Relaxed surfaces of ZrO3H6F4 (P-1)

Miller indices refer to the conventional cell with roughly a = 5.9 Å, b = 6.6 Å, c = 7.6 Å, alpha = 75.9°, beta = 74.9°, gamma = 66.9°. A slab's termination, or an adsorbate's site, needn't be the most stable one. Unless it was free, the lattice is the bulk crystal's, which may come from another functional.

A (101) slab (24 F, 36 H, 18 O and 6 Zr atoms), relaxed in r2SCAN+rVV10:
84
Lattice="6.5376 0 0 -0.5009 8.2998 0 0 0 28.5775" pbc="T T F"
H 2.227 3.266 7.627
O 0.246 4.297 7.945
H 5.896 4.696 7.931
O 2.929 3.085 8.265
H 0.825 4.997 8.303
F 4.347 5.395 8.326
F 4.935 8.177 8.269
H 3.451 3.909 8.357
F 2.925 0.404 8.612
H 0.317 2.836 8.559
H 0.001 1.224 8.667
F 1.942 6.206 8.747
O 0.594 1.95 8.942
Zr 3.658 7.05 9.258
Zr 2.465 1.777 10.109
F 4.225 2.691 10.43
O 5.518 6.789 10.432
H -0.297 7.446 10.546
F 1.669 3.594 10.683
F 3.909 0.181 10.795
F 1.261 0.348 10.843
H 2.559 4.976 10.935
H 5.735 5.951 10.894
O 3.153 5.753 10.997
H 5.209 3.717 11.116
H 0.215 4.048 11.119
O 5.884 4.34 11.488
H 3.582 5.781 11.871
H 4.939 0.319 12.126
O 2.597 1.834 12.417
H 1.729 2.133 12.779
H 3.271 2.469 12.775
H 2.762 0.197 13.047
O 5.402 0.341 12.983
H 5.94 1.156 13.053
F 0.776 5.73 13.066
F 0.255 2.572 13.238
F 4.62 6.016 13.236
F 4.25 3.506 13.378
H 1.799 6.987 13.381
O 2.466 7.685 13.557
Zr 6.013 4.39 13.794
Zr 4.32 7.466 14.784
O 1.329 4.171 15.02
F 0.046 0.05 15.199
H 1.996 4.869 15.197
F 4.04 0.984 15.339
F 5.713 5.84 15.342
H 4.894 2.4 15.524
H 1.534 3.359 15.531
F 3.019 6.126 15.512
O 5.431 3.215 15.594
H 1.025 1.087 15.803
H 2.567 1.423 15.798
O 1.699 1.722 16.161
H 5.895 3.237 16.452
H 0.213 6.074 16.706
O 4.449 7.516 17.089
H 3.58 7.808 17.459
H 5.124 8.138 17.462
O 0.642 6.103 17.581
H 1.236 6.88 17.643
F 3.034 3.208 17.734
H 4.597 5.905 17.684
F 0.387 3.375 17.783
F 2.126 8.262 17.894
H 4.092 4.409 18.031
F 0.071 0.865 18.147
O 4.815 5.067 18.146
Zr 1.831 1.779 18.468
Zr 0.137 4.805 19.32
O 3.701 1.606 19.636
F 1.853 5.649 19.83
H 4.295 2.332 19.91
H 3.979 0.72 20.018
F 1.371 3.152 19.965
H 0.344 7.947 20.22
O 1.367 0.471 20.313
F 5.397 3.679 20.309
F 5.985 6.461 20.251
H 2.97 6.858 20.275
H 4.436 7.16 20.647
O 3.549 7.559 20.632
H 2.069 0.29 20.951

A (111) slab (24 F, 36 H, 18 O and 6 Zr atoms), relaxed in r2SCAN+rVV10:
84
Lattice="6.7351 0 0 2.9046 7.7911 0 0 0 29.2649" pbc="T T F"
O 7.029 1.43 7.478
H 8.375 6.09 7.655
H 6.709 0.583 7.825
H 1.161 1.594 7.884
H 6.198 2.546 7.966
O 5.561 3.274 8.346
O 8.893 6.522 8.346
H 5.954 4.16 8.361
F 6.291 6.354 8.475
F 2.311 2.599 8.727
H 2.815 5.862 8.663
F 4.521 0.971 8.762
F 3.822 4.778 9.473
Zr 3.995 2.747 9.725
Zr 7.327 6.974 10.057
F 7.663 5.003 10.225
H 4.69 5.894 10.334
F 9.107 7.76 10.593
O 5.28 6.507 10.821
H 1.837 4.005 10.888
F 3.638 1.022 10.965
F 5.238 3.109 11.24
O 2.465 3.344 11.297
H 0.352 0.844 11.645
H 4.966 6.631 11.733
H 1.463 2.008 11.822
H 2.86 3.804 12.085
O 0.939 1.316 12.278
O 7.498 6.654 12.269
H 5.757 3.996 12.416
H 3.518 1.14 12.725
H 7.043 5.909 12.713
H 8.116 7.094 12.891
O 6.143 4.494 13.18
F 3.483 4.656 13.226
F 4.768 6.837 13.503
O 3.236 1.302 13.642
H 6.813 3.888 13.579
F 6.125 0.169 13.936
H 3.851 1.922 14.086
Zr 1.204 0.854 14.44
F 7.807 2.911 14.352
Zr 4.641 5.08 14.825
F 4.774 3.024 14.913
H 1.994 4.013 15.179
F 6.456 5.766 15.329
O 2.609 4.633 15.623
H 5.767 2.047 15.685
F 3.982 6.889 15.762
F 2.362 1.278 16.039
O 6.437 1.44 16.085
H 7.368 6.631 16.374
H 2.327 4.795 16.54
H 5.537 0.026 16.552
H 6.823 1.938 16.849
O 4.906 4.619 16.987
O 7.987 7.071 16.996
H 2.985 2.13 17.18
H 4.382 3.926 17.443
H 3.784 7.095 17.532
H 5.493 5.09 17.62
O 3.38 2.591 17.968
F 7.342 2.826 18.025
F 2.207 4.912 18.3
H 4.008 1.93 18.377
O 3.47 7.219 18.444
F 6.377 5.966 18.672
H 1.155 0.04 18.931
F 4.917 0.931 19.04
Zr 8.158 6.752 19.208
Zr 1.85 3.188 19.54
F 2.023 1.156 19.792
F 3.534 3.335 20.538
F 8.06 4.964 20.503
H 3.03 0.072 20.602
F 9.194 7.372 20.79
H 6.626 1.774 20.904
O 7.02 2.66 20.919
O 6.592 7.204 20.919
H 6.382 3.389 21.299
H 4.683 4.34 21.381
H 5.871 5.352 21.44
H 7.109 7.636 21.61
O 5.551 4.505 21.787

A (01-1) slab (24 F, 36 H, 18 O and 6 Zr atoms), relaxed in r2SCAN+rVV10:
84
Lattice="5.7941 0 0 1.2708 10.184 0 0 0 27.2105" pbc="T T F"
F 2.14 7.288 7.272
H 6.003 2.288 7.646
H 5.565 8.738 7.56
O 4.691 9.072 7.792
H 4.74 10.056 7.882
F 3.625 1.49 8.189
F 2.307 9.757 8.374
H 0.689 1.065 8.503
O 0.403 2.019 8.552
O 4.92 6.73 8.853
Zr 3.038 7.927 8.852
H 1.638 3.196 9.133
H 4.913 5.768 9.076
F 4.997 4.145 9.273
H 5.698 7.149 9.281
O 2.498 3.591 9.365
H 2.432 4.56 9.495
F 2.558 6.203 9.77
Zr 4.288 2.356 9.875
O 1.1 8.23 10.038
H 6.603 9.176 10.127
F 4.927 0.502 10.355
F 3.799 8.83 10.551
H 2.498 0.313 10.775
O 2.543 1.29 10.776
H 1.686 1.676 11.032
H 1.23 7.889 10.958
F 6.04 2.623 11.217
F 3.843 3.407 11.698
H 2.411 4.359 11.952
H 4.044 8.254 11.992
O 1.548 4.747 12.184
H 1.615 5.722 12.212
F 1.64 7.404 12.442
F 4.972 5.531 12.558
H 4.493 6.99 12.832
O 4.194 7.933 12.914
Zr 5.575 3.667 13.033
H 5.446 9.033 13.409
F 2.988 10.063 13.536
H 4.953 0.26 13.597
H 1.659 1.507 13.614
O 1.584 2.487 13.581
O 6.299 9.465 13.63
F 4.895 1.888 13.674
H 2.437 2.918 13.801
Zr 2.308 8.284 14.178
O 3.689 4.018 14.297
H 3.39 4.961 14.379
F 2.911 6.42 14.653
F 6.243 4.547 14.769
H 6.269 6.229 14.998
O 6.335 7.204 15.027
H 3.839 3.697 15.218
H 5.473 7.593 15.259
F 4.04 8.544 15.513
F 1.843 9.328 15.994
H 4.926 0.091 16.179
H 0.859 4.062 16.253
O 4.069 0.477 16.435
H 4.114 1.454 16.436
F 4.085 3.121 16.659
F 1.685 1.265 16.856
H 1.28 2.775 17.083
O 0.989 3.721 17.172
Zr 3.595 9.595 17.335
F 5.325 5.748 17.44
H 5.451 7.391 17.715
O 5.385 8.36 17.845
H 2.185 4.802 17.93
F 2.886 7.806 17.937
H 2.97 6.183 18.135
H 6.245 8.755 18.078
Zr 4.845 4.024 18.359
O 2.963 5.221 18.357
H 0.129 0.702 18.707
O 1.686 9.932 18.659
F 5.576 2.194 18.837
F 2.987 0.277 19.022
H 3.143 1.895 19.329
O 3.192 2.879 19.419
H 1.88 9.663 19.564
H 2.318 3.213 19.65
F 5.744 4.663 19.939

A (110) slab (24 F, 36 H, 18 O and 6 Zr atoms), relaxed in r2SCAN+rVV10:
84
Lattice="6.7351 0 0 0.2177 7.549 0 0 0 29.571" pbc="T T F"
H 5.351 1.923 7.262
F 3.377 3.375 7.353
O 5.816 2.657 7.678
H 6.539 2.288 8.224
F 3.717 5.981 8.384
F 6.194 4.981 8.645
H 1.985 6.517 8.581
Zr 4.416 4.112 8.801
H 0.483 6.182 8.896
O 1.181 6.87 9.003
H 3.646 7.189 9.529
F 0.826 1.931 9.588
H 1.749 3.323 9.669
O 2.367 4.078 9.741
F 4.539 2.466 10.029
O 3.115 0.296 10.187
H 3.688 1.091 10.163
H 2.05 4.706 10.414
O 4.756 5.001 10.825
F 6.17 7.215 10.869
Zr 1.048 0.458 10.974
H 5.254 5.834 10.961
H 5.604 2.206 11.229
F 1.906 6.025 11.493
H 4.185 4.798 11.595
O 6.266 1.966 11.917
F 2.168 1.783 11.996
H 6.67 2.818 12.22
H 2.763 3.156 12.43
O 3.179 3.999 12.747
F 0.539 4.219 12.654
F 1.013 7.485 13.132
H 5.327 1.183 13.182
H 3.848 3.743 13.428
Zr 1.708 5.529 13.634
F 3.531 6.372 13.594
H 4.233 0.162 13.797
O 4.812 0.935 13.979
H 0.634 1.177 14.343
O 6.406 5.677 14.548
F 4.92 3.491 14.558
H 5.811 4.899 14.563
O 0.365 1.82 15.023
H 0.959 2.598 15.008
F 1.851 4.006 15.013
H 6.137 6.32 15.228
O 1.959 6.562 15.592
H 2.538 7.335 15.774
Zr 5.063 1.968 15.937
F 3.24 1.125 15.977
H 2.923 3.754 16.143
F 5.758 0.012 16.439
H 1.444 6.314 16.389
O 3.592 3.498 16.824
F 6.232 3.278 16.917
H 4.008 4.341 17.141
H 6.836 4.679 17.351
F 4.603 5.714 17.575
O 0.504 5.531 17.654
H 2.585 2.699 17.976
F 4.865 1.472 18.078
H 1.167 5.291 18.342
H 1.516 1.663 18.611
Zr 5.723 7.039 18.597
F 0.601 0.282 18.702
O 2.015 2.496 18.746
H 4.721 2.791 19.157
H 3.083 6.406 19.408
O 3.656 7.201 19.384
F 2.232 5.031 19.542
O 4.404 3.419 19.83
H 5.022 4.174 19.902
H 3.125 0.308 20.042
F 5.945 5.566 19.983
O 5.59 0.627 20.568
H 6.288 1.315 20.675
Zr 2.354 3.384 20.77
F 0.577 2.516 20.926
H 4.786 0.98 20.99
F 3.054 1.516 21.187
H 0.232 5.209 21.347
O 0.955 4.84 21.894
F 3.394 4.122 22.218
H 1.419 5.574 22.309
